Relaxed structures: amorphous Ge26Sb6Te56Se12

A learned potential made each cell by melting and quenching, and DFT then relaxed it at 0 K.

A cell of the glass, with its volume free (26 Ge, 6 Sb, 12 Se and 56 Te atoms), relaxed in r2SCAN+rVV10:
100
Lattice="14.9483 0 0 0 14.9483 0 0 0 14.9483" pbc="T T T"
Se 9.807 4.768 0.141
Te 8.407 8.523 0.072
Te 12.263 0.873 0.244
Te 14.938 12.791 0.154
Te 10.87 11.143 0.273
Te 2.897 3.322 0.403
Se 6.46 1.004 0.82
Te 0.005 0.533 0.861
Te 4.57 8.777 1.372
Ge 5.23 14.033 1.469
Te 6.646 5.139 1.661
Sb 12.836 12.354 1.992
Ge 1.536 9.21 2.13
Ge 4.857 2.2 2.364
Te 13.141 4.852 2.401
Te 2.152 5.314 2.37
Ge 10.483 4.382 2.467
Te 9.832 9.272 2.493
Se 3.398 0.102 2.593
Te 10.049 1.794 2.637
Ge 4.536 6.434 2.616
Te 13.667 9.744 2.703
Te 6.655 12.295 2.803
Te 9.168 13.393 2.895
Te 3.686 10.546 3.369
Se 1.283 7.578 4.013
Te 8.858 5.481 4.137
Te 7.976 9.604 4.521
Te 13.187 1.223 4.612
Te 0.894 13.025 4.772
Ge 8.744 1.687 4.951
Te 2.439 2.106 4.985
Te 5.068 7.268 5.108
Ge 12.983 9.665 5.247
Te 6.215 2.321 5.254
Se 11.551 7.748 5.387
Te 13.389 3.84 5.508
Ge 2.823 8.909 5.511
Te 8.931 14.123 5.601
Ge 0.507 0.502 5.653
Sb 1.551 4.629 5.897
Te 11.918 11.917 5.979
Se 14.933 9.66 6.647
Te 10.031 3.283 6.719
Sb 9.717 9.022 6.708
Te 4.322 13.497 6.735
Te 4.308 5.191 6.752
Ge 14.47 12.008 6.769
Ge 5.575 0.694 7.276
Te 8.348 6.655 7.457
Te 5.857 9.941 7.537
Te 11.32 0.936 7.924
Se 13.48 6.517 8.014
Te 0.369 0.624 8.26
Ge 13.271 3.995 8.311
Te 7.849 0.399 8.515
Sb 7.825 3.261 8.546
Te 1.162 3.862 8.646
Se 4.256 2.152 8.677
Te 2.617 7.704 8.839
Se 2.274 11.47 8.92
Ge 14.508 13.214 9.022
Ge 7.101 8.27 9.103
Ge 4.767 11.951 9.158
Ge 0.49 6.294 9.299
Te 11.954 13.308 9.521
Ge 3.013 0.179 9.742
Te 8.209 12.019 9.807
Se 14.162 9.453 10.229
Ge 1.63 9.659 10.322
Ge 11.031 1.752 10.364
Te 9.782 4.029 10.451
Te 9.051 9.446 10.49
Te 5.579 6.683 10.601
Ge 3.917 3.8 11.122
Te 13.465 2.045 11.285
Te 5.504 14.515 11.322
Te 0.378 13.062 11.48
Se 0.193 5.99 11.649
Te 5.228 10.096 11.702
Te 2.163 1.846 11.812
Te 11.339 7.175 12.005
Ge 13.845 7.98 12.081
Ge 9.263 12.844 12.069
Ge 12.859 14.102 12.068
Te 9.538 0.508 12.189
Te 6.176 2.852 12.477
Te 11.53 11.509 12.464
Te 7.491 6.614 12.656
Te 2.56 9.582 12.791
Ge 5.65 12.392 12.823
Ge 4.353 0.975 13.458
Sb 11.924 3.124 13.482
Te 3.288 5.428 13.511
Se 7.794 12.454 13.922
Ge 5.876 4.986 14.014
Te 14.76 9.034 14.213
Te 13.732 5.002 14.605
Te 3.831 12.717 14.64
Sb 10.948 7.171 14.833

A cell of the glass, with its volume free (26 Ge, 6 Sb, 12 Se and 56 Te atoms), relaxed in r2SCAN+rVV10:
100
Lattice="14.8307 0 0 0 14.8307 0 0 0 14.8307" pbc="T T T"
Ge 12.132 4.978 0.205
Te 1.992 7.105 0.384
Te 9.224 9.048 0.537
Te 4.306 1.727 0.772
Te 0.947 12.381 0.949
Se 8.711 5.712 1.012
Ge 8.524 3.335 1.116
Te 11.464 11.276 1.233
Ge 14.47 7.656 1.297
Te 4.981 9.45 1.257
Te 13.295 13.4 1.518
Te 11.126 2.722 1.581
Sb 2.096 3.454 1.613
Ge 8.566 12.503 1.637
Te 14.621 1.694 1.715
Ge 5.037 6.651 1.756
Te 5.954 13.627 1.876
Se 13.603 5.603 2.184
Ge 7.339 9.313 2.348
Se 9.668 14.429 2.774
Te 7.027 2.855 3.234
Te 2.719 6.255 3.223
Te 14.557 9.29 3.32
Te 2.188 13.46 3.278
Ge 7.488 0.253 3.363
Ge 12.025 9.947 3.466
Se 10.654 8.03 3.551
Se 7.981 11.062 3.819
Te 6.83 7.169 3.873
Te 3.564 10.252 4.023
Te 2.863 2.159 4.111
Te 10.374 4.538 4.194
Ge 0.304 1.58 4.27
Ge 12.369 6.435 4.416
Te 0.106 13.868 4.987
Ge 11.479 2.224 5.092
Ge 5.689 12.287 5.093
Ge 5.164 8.641 5.399
Te 11.931 11.651 5.421
Te 13.92 3.581 5.498
Te 3.404 4.643 5.684
Te 7.368 14.478 5.974
Te 5.706 1.848 6.406
Te 2.337 10.964 6.527
Te 9.335 10.84 6.632
Te 3.611 13.464 6.75
Te 7.333 4.26 6.876
Te 0.501 7.726 6.886
Te 6.291 10.379 7.021
Te 3.881 7.163 7.111
Te 12.567 8.376 7.112
Se 10.269 2.056 7.227
Te 8.376 7.103 7.447
Sb 11.309 14.527 7.391
Sb 0.738 4.235 7.86
Te 1.237 1.425 8.219
Te 10.922 6.035 8.199
Te 14.488 12.485 8.546
Ge 13.712 0.209 8.65
Ge 1.038 8.058 9.448
Ge 9.119 11.203 9.355
Ge 4.399 1.279 9.503
Te 13.197 4.05 9.478
Te 6.798 4.276 9.661
Te 3.604 13.479 9.713
Ge 9.57 4.19 9.874
Ge 12.33 11.288 9.935
Se 5.152 7.74 10.046
Te 10.37 13.515 9.954
Ge 7.516 6.959 10.066
Te 6.571 11.402 10.137
Te 2.351 10.222 10.209
Te 13.413 8.584 10.306
Te 6.942 0.854 10.366
Se 10.299 1.909 10.484
Te 1.951 5.826 10.613
Se 13.567 0.29 11.081
Te 9.94 9.487 11.263
Sb 0.653 13.169 11.26
Ge 0.644 2.082 11.575
Se 3.614 2.38 11.619
Sb 14.101 5.659 11.638
Ge 6.789 13.511 11.695
Te 10.407 5.046 12.353
Te 13.082 11.854 12.544
Te 5.246 7.775 12.628
Ge 14.242 9.453 12.689
Ge 10.009 2.448 12.752
Te 2.041 9.295 12.912
Te 4.399 13.207 12.867
Te 6.061 5.025 12.981
Sb 7.837 10.275 13.045
Te 8.781 12.998 13.317
Se 1.097 0.337 13.394
Ge 3.448 0.796 13.365
Ge 8.277 6.468 13.474
Te 7.575 2.249 13.734
Te 14.364 3.75 13.703
Te 11.509 0.932 14.168
Se 13.006 8.114 14.278

A cell of the glass, with its volume free (26 Ge, 6 Sb, 12 Se and 56 Te atoms), relaxed in r2SCAN+rVV10:
100
Lattice="14.9621 0 0 0 14.9621 0 0 0 14.9621" pbc="T T T"
Te 14.824 12.302 0.126
Te 4.731 9.193 0.433
Ge 12.778 5.415 0.456
Ge 7.825 11.882 0.63
Te 8.919 14.278 0.814
Ge 0.909 1.036 1.023
Ge 7.024 5.843 0.975
Ge 0.473 9.69 0.965
Ge 12.302 12.069 1.349
Te 13.308 0.803 1.518
Te 2.365 14.011 1.788
Te 1.7 6.9 1.883
Te 9.069 9.99 1.891
Se 5.758 1.572 1.95
Te 8.489 3.954 2.016
Te 5.59 12.351 1.973
Te 2.234 3.008 2.245
Te 13.218 9.745 2.689
Se 1.966 10.67 2.762
Te 13.574 4.807 2.945
Se 6.359 7.027 2.933
Ge 3.704 0.958 2.967
Sb 7.068 14.597 3.036
Ge 3.37 8.698 3.105
Te 11.05 1.806 4.015
Te 10.083 7.081 3.98
Sb 14.461 11.861 4.1
Ge 2.499 5.09 4.26
Sb 8.498 11.326 4.291
Sb 7.425 5.06 4.39
Te 5.72 10.732 4.726
Ge 12.319 6.034 4.89
Te 14.834 0.834 5.061
Te 11.818 12.478 5.131
Te 4.411 0.321 5.408
Te 4.879 4.002 5.429
Ge 12.383 0.022 5.477
Te 8.759 2.037 5.564
Te 2.697 7.786 5.727
Te 2.92 12.972 5.701
Se 0.667 4.302 5.847
Te 9.614 9.184 5.791
Se 13.655 7.77 5.856
Sb 5.307 6.75 6.414
Te 0.522 10.718 6.524
Ge 0.543 6.464 6.747
Ge 1.064 14.371 6.948
Te 8.534 13.573 7.048
Te 12.155 4.329 7.123
Te 6.214 9.717 7.393
Se 12.232 0.711 7.75
Ge 9.653 3.349 7.697
Se 8.361 5.361 7.845
Te 14.383 12.677 8.112
Te 11.594 8.738 8.685
Ge 10.204 14.815 8.715
Se 5.913 2.339 8.785
Te 2.489 0.419 8.895
Te 4.341 11.133 8.905
Te 4.5 6.083 9.012
Ge 12.499 6.288 9.072
Ge 8.221 11.748 9.149
Te 6.449 13.839 9.115
Sb 1.756 3.113 9.293
Ge 6.626 4.548 9.328
Te 0.157 6.448 9.315
Te 2.474 9.087 9.376
Se 9.52 1.989 9.686
Te 10.471 12.751 10.291
Te 14.207 2.581 10.531
Te 10.049 8.993 10.925
Te 1.453 12.294 11.04
Ge 5.338 1.966 11.092
Te 14.514 10.054 11.291
Te 11.916 5.536 11.465
Te 5.847 7.995 11.481
Te 4.611 14.425 11.505
Te 3.404 3.683 11.571
Te 7.809 4.876 11.565
Te 13.598 14.127 11.745
Ge 3.417 8.965 11.819
Ge 12.38 8.116 12.103
Te 11.109 0.064 12.641
Te 7.333 2.25 12.788
Se 2.113 7.237 12.883
Ge 13.458 11.78 12.91
Ge 14.567 2.532 13.092
Te 3.001 11.247 13.117
Se 7.407 11.173 13.347
Te 6.5 14.43 13.574
Se 1.439 1.14 13.685
Ge 6.747 8.895 13.719
Te 11.232 11.048 13.991
Ge 12.47 1.715 14.135
Te 0.14 4.703 14.408
Te 10.939 3.794 14.463
Te 8.652 7.276 14.477
Te 4.965 4.837 14.67
Te 12.312 7.918 14.823
Ge 3.439 6.949 14.852

A cell of the glass, with its volume free (26 Ge, 6 Sb, 12 Se and 56 Te atoms), relaxed in r2SCAN+rVV10:
100
Lattice="14.9056 0 0 0 14.9056 0 0 0 14.9056" pbc="T T T"
Te 7.225 11.263 0.203
Se 13.05 7.648 0.306
Te 5.045 5.473 0.424
Te 2.93 12.921 0.401
Te 13.563 0.541 0.523
Se 5.682 1.237 0.941
Te 4.019 8.919 1.142
Ge 12.794 9.837 1.205
Ge 7.986 0.727 1.347
Ge 0.017 4.61 1.303
Ge 10.884 3.964 1.394
Te 2.072 2.973 1.535
Sb 10.192 12.476 1.507
Ge 0.297 7.184 1.702
Sb 4.906 11.567 1.905
Te 0.193 10.728 2.186
Te 10.972 6.414 2.333
Te 13.098 2.978 2.425
Te 8.652 3.022 2.471
Te 10.769 10.001 2.867
Te 12.406 13.684 2.916
Te 2.389 14.526 2.902
Ge 5.039 5.78 3.059
Te 8.059 13.76 3.204
Te 6.535 7.823 3.505
Se 2.77 6.288 3.583
Ge 2.717 3.903 3.88
Se 14.119 7.161 3.974
Te 5.261 3.601 4.429
Ge 14.848 9.354 4.39
Te 10.069 5.405 4.766
Te 3.403 12.817 4.803
Sb 10.138 0.654 4.97
Se 2.257 9.432 5.187
Ge 12.567 12.606 5.291
Ge 8.039 6.9 5.406
Te 0.986 3.348 5.66
Te 5.508 14.541 5.699
Te 14.641 14.11 5.891
Te 8.648 9.44 6.032
Te 12.268 2.394 6.296
Te 5.966 10.068 6.326
Te 13.248 10.247 6.326
Te 8.013 2.017 6.418
Te 10.507 13.312 6.741
Sb 3.107 0.683 6.84
Se 3.651 6.312 7.236
Ge 2.04 8.12 7.155
Se 14.824 7.058 7.545
Ge 0.638 11.898 7.491
Te 7.074 5.691 7.574
Te 11.081 7.219 7.655
Ge 13.002 0.112 7.951
Ge 2.098 4.386 7.962
Te 4.267 2.797 8.279
Ge 11.1 3.328 8.432
Ge 9.484 5.264 8.46
Se 0.395 1.328 8.712
Te 7.558 13.413 8.703
Ge 8.421 0.987 8.798
Te 3.209 13.409 8.759
Sb 8.769 8.938 9.134
Te 6.078 10.398 9.102
Te 10.929 10.702 9.23
Te 2.152 9.611 9.345
Se 12.925 4.417 9.627
Se 10.598 1.413 9.759
Ge 4.195 6.967 9.801
Ge 0.407 7.705 9.807
Te 14.107 12.531 9.775
Ge 1.093 14.28 9.99
Ge 11.841 6.522 10.095
Se 7.198 1.837 10.722
Te 9.441 13.009 10.714
Te 5.807 4.978 10.847
Te 1.931 5.758 10.828
Ge 4.441 0.797 10.907
Ge 0.267 2.488 11.035
Te 9.461 5.947 11.014
Te 13.371 8.144 11.459
Se 13.125 1.225 11.582
Te 5.771 8.856 11.997
Te 8.361 9.908 11.979
Ge 7.751 14.664 12.004
Te 1.828 0.48 12.255
Te 4.307 3.2 12.46
Te 3.013 11.496 12.569
Te 5.404 13.947 12.746
Te 1.007 9.701 13.132
Te 2.447 7.348 13.266
Ge 12.986 2.392 13.61
Te 14.781 4.299 13.579
Te 10.749 3.773 13.735
Te 10.027 8.332 13.66
Te 14.235 13.15 13.841
Te 12.124 11.35 14.018
Te 9.369 0.045 14.154
Sb 6.509 3.181 14.357
Ge 6.178 8.943 14.585
Te 7.748 6.831 14.752

A cell of the glass, with its volume free (26 Ge, 6 Sb, 12 Se and 56 Te atoms), relaxed in r2SCAN+rVV10:
100
Lattice="15.0638 0 0 0 15.0638 0 0 0 15.0638" pbc="T T T"
Te 1.038 0.861 0.125
Se 6.842 3.919 0.234
Te 7.887 11.35 0.211
Te 10.732 14.326 0.263
Ge 4.635 2.721 0.641
Ge 4.059 10.539 0.67
Te 2.019 8.872 0.803
Te 2.777 4.815 1.069
Se 8.785 7.57 1.349
Ge 2.478 13.991 1.339
Ge 12.435 6.79 1.371
Sb 9.925 9.871 1.632
Te 7.953 0.023 1.706
Te 0.53 12.205 1.973
Ge 7.681 2.637 2.073
Te 14.197 4.879 2.173
Te 0.128 1.352 2.715
Se 9.625 3.843 2.712
Te 13.608 9.052 2.713
Sb 11.677 2.152 2.846
Te 5.054 11.5 2.914
Te 5.052 7.46 3.104
Te 11.899 13.129 3.212
Ge 14.383 14.015 3.346
Sb 2.915 5.801 3.696
Ge 0.842 7.691 3.75
Te 5.825 2.864 3.901
Te 3.512 14.726 4.223
Te 10.366 0.148 4.407
Ge 4.238 9.544 4.444
Te 11.011 6.375 4.476
Te 9.495 10.017 4.473
Ge 13.315 5.124 4.59
Ge 11.821 8.835 4.734
Sb 7.459 4.757 5.209
Te 1.759 9.672 5.18
Te 12.694 2.754 5.449
Te 7.333 13.077 5.425
Se 14.695 14.138 5.705
Ge 1.642 0.366 5.863
Te 14.958 6.541 5.984
Se 1.458 2.735 6.052
Ge 5.03 13.933 6.254
Te 8.716 2.621 6.559
Te 5.472 9.741 6.726
Te 5.148 4.918 6.886
Te 13.011 9.23 7.033
Te 11.571 13.467 7.312
Ge 10.772 4.162 7.369
Te 3.804 11.834 7.411
Se 5.704 0.708 7.684
Ge 7.959 12.514 7.92
Te 9.008 10.151 8.039
Se 2.116 14.472 8.012
Ge 11.455 11.007 8.204
Ge 0.907 2.796 8.379
Te 8.958 6.296 8.458
Se 14.575 4.654 8.939
Te 9.515 14.378 8.853
Ge 6.615 5.323 8.957
Te 2.942 6.87 8.96
Ge 3.802 0.722 9.072
Se 14.455 1.088 9.059
Te 0.135 11.94 9.097
Te 10.851 2.595 9.621
Se 2.981 2.908 9.57
Te 6.111 12.154 9.802
Ge 13.35 2.934 10.111
Se 14.571 8.058 10.149
Te 6.788 3.191 10.468
Te 5.273 7.038 10.525
Se 11.867 6.279 10.645
Te 11.514 10.438 10.734
Ge 14.094 10.292 10.796
Ge 9.61 5.242 10.953
Ge 1.692 7.808 11.01
Te 4.055 14.223 11.178
Ge 0.125 13.293 11.338
Te 2.816 10.01 11.755
Te 12.803 14.246 11.822
Te 7.91 12.225 11.94
Te 1.632 0.233 12.077
Te 8.237 7.546 12.093
Sb 7.582 14.993 12.208
Sb 5.792 4.73 12.619
Te 13.867 3.096 12.673
Ge 12.66 5.422 12.679
Te 1.557 5.995 12.915
Te 0.457 11.114 12.99
Te 10.031 0.9 13.189
Te 3.74 2.923 13.158
Te 11.574 9.007 13.922
Te 13.995 7.382 13.975
Ge 9.672 7.224 14.212
Te 10.7 4.823 14.272
Te 3.246 12.564 14.256
Te 13.292 13.241 14.375
Te 6.081 9.44 14.452
Ge 3.506 7.005 14.593
Te 6.125 14.966 14.683

A cell of the glass, with its volume free (26 Ge, 6 Sb, 12 Se and 56 Te atoms), relaxed in r2SCAN+rVV10:
100
Lattice="14.9694 0 0 0 14.9694 0 0 0 14.9694" pbc="T T T"
Sb 2.425 7.353 0.021
Ge 10.489 8.686 0.072
Ge 13.368 10.318 0.207
Ge 8.932 0.838 0.343
Ge 0.004 2.673 0.337
Te 4.039 9.902 0.577
Ge 6.531 8.935 0.693
Ge 5.534 13.348 0.661
Te 13.7 7.714 0.849
Sb 5.649 2.648 0.859
Te 12.574 3.645 0.889
Te 0.574 11.548 1.065
Te 7.106 6.396 1.162
Te 11.2 11.198 1.539
Te 3.504 4.293 1.675
Se 7.452 14.521 1.706
Te 9.33 2.759 2.205
Ge 2.929 0.498 2.338
Te 9.478 7.289 2.271
Te 0.465 1.468 2.597
Te 7.179 10.619 2.56
Te 3.188 12.985 3.112
Te 13.985 12.991 3.343
Sb 12.459 5.771 3.535
Te 10.632 0.605 3.814
Te 4.105 7.691 3.808
Te 0.883 9.232 3.784
Te 11.461 9.521 3.882
Te 4.416 1.993 4.025
Te 0.238 5.118 4.118
Te 5.695 5.534 4.464
Ge 13.765 10.61 4.478
Te 5.481 9.885 4.683
Te 10.21 4.468 4.946
Ge 1.36 12.628 5.102
Te 8.528 12.037 5.349
Ge 0.045 7.356 5.424
Te 5.553 14.782 5.41
Te 12.224 13.661 5.646
Ge 11.334 2.291 5.754
Se 13.675 2.499 5.834
Te 1.475 0.166 6.021
Te 12.442 7.412 5.989
Sb 8.058 0.968 6.331
Ge 13.982 0.31 6.731
Te 8.527 7.515 6.783
Se 13.975 11.045 6.86
Ge 5.09 5.269 6.998
Ge 8.707 10.114 7.08
Te 3.2 11.425 7.22
Ge 8.335 13.563 7.489
Te 7.395 4.424 7.798
Te 1.28 7.474 7.786
Ge 0.984 10.085 7.808
Ge 4.428 0.575 7.851
Te 3.012 3.933 7.864
Se 4.614 7.489 7.876
Te 10.787 1.869 8.339
Se 6.808 10.44 8.5
Ge 6.791 8.055 8.624
Te 10.808 10.545 8.661
Ge 10.539 13.432 8.735
Te 6.771 1.775 8.827
Te 13.699 6.203 8.913
Ge 13.169 0.777 9.039
Te 6.116 13.719 9.089
Te 10.981 5.497 9.423
Se 14.721 2.421 9.769
Ge 2.878 11.746 9.823
Se 0.657 10.864 10.051
Te 3.954 3.851 10.481
Te 9.378 9.515 10.84
Se 13.129 14.095 10.817
Se 9.358 13.799 10.853
Sb 4.016 6.725 10.956
Te 6.861 7.065 11.018
Te 13.386 8.524 11.003
Te 2.636 14.105 10.961
Ge 11.009 7.447 11.09
Te 4.557 10.191 11.082
Sb 5.249 0.114 11.909
Te 11.091 2.488 11.915
Ge 13.713 2.652 11.918
Ge 11.153 14.818 12.026
Te 14.376 5.169 12.287
Te 12.411 10.645 12.795
Te 7.878 1.543 12.894
Se 1.319 8.662 13.023
Te 6.364 12.829 13.117
Ge 2.976 10.393 13.152
Te 6.327 3.847 13.306
Te 10.29 6.263 13.386
Te 1.649 12.686 13.403
Se 14.725 1.135 13.479
Se 4.538 6.556 13.598
Te 8.25 9.87 13.965
Te 1.818 4.35 14.316
Ge 12.727 5.761 14.278
Te 10.942 14.168 14.554
Te 3.889 0.61 14.752
